Relaxed crystal structures

Tm2CO (C2/c), relaxed in r2SCAN:
{"group": "C2/c", "cell": {"a": 6.843, "b": 13.708, "c": 5.951, "beta": 124.93}, "sites": [["Tm", "8f", 0.2453, 0.0622, 0.2404], ["Tm", "8f", 0.2497, 0.3127, 0.2407], ["C", "4e", 0, 0.6864, 0.25], ["C", "4e", 0, 0.9384, 0.25], ["O", "4e", 0, 0.1881, 0.25], ["O", "4e", 0, 0.4371, 0.25]]}

TlAgTe3 (C2/c), relaxed in r2SCAN:
{"group": "C2/c", "cell": {"a": 7.213, "b": 11.503, "c": 8.224, "beta": 101.73}, "sites": [["Tl", "4e", 0, 0.1649, 0.25], ["Ag", "4e", 0, 0.4391, 0.25], ["Te", "4e", 0, 0.7775, 0.25], ["Te", "8f", 0.2493, 0.434, 0.0484]]}

AlGeO3 (R-3), relaxed in r2SCAN:
{"group": "R-3", "cell": {"a": 5.109, "c": 12.22}, "sites": [["Al", "6c", 0, 0, 0.3485], ["Ge", "6c", 0, 0, 0.1101], ["O", "18f", -0.0294, 0.3664, 0.0865]]}
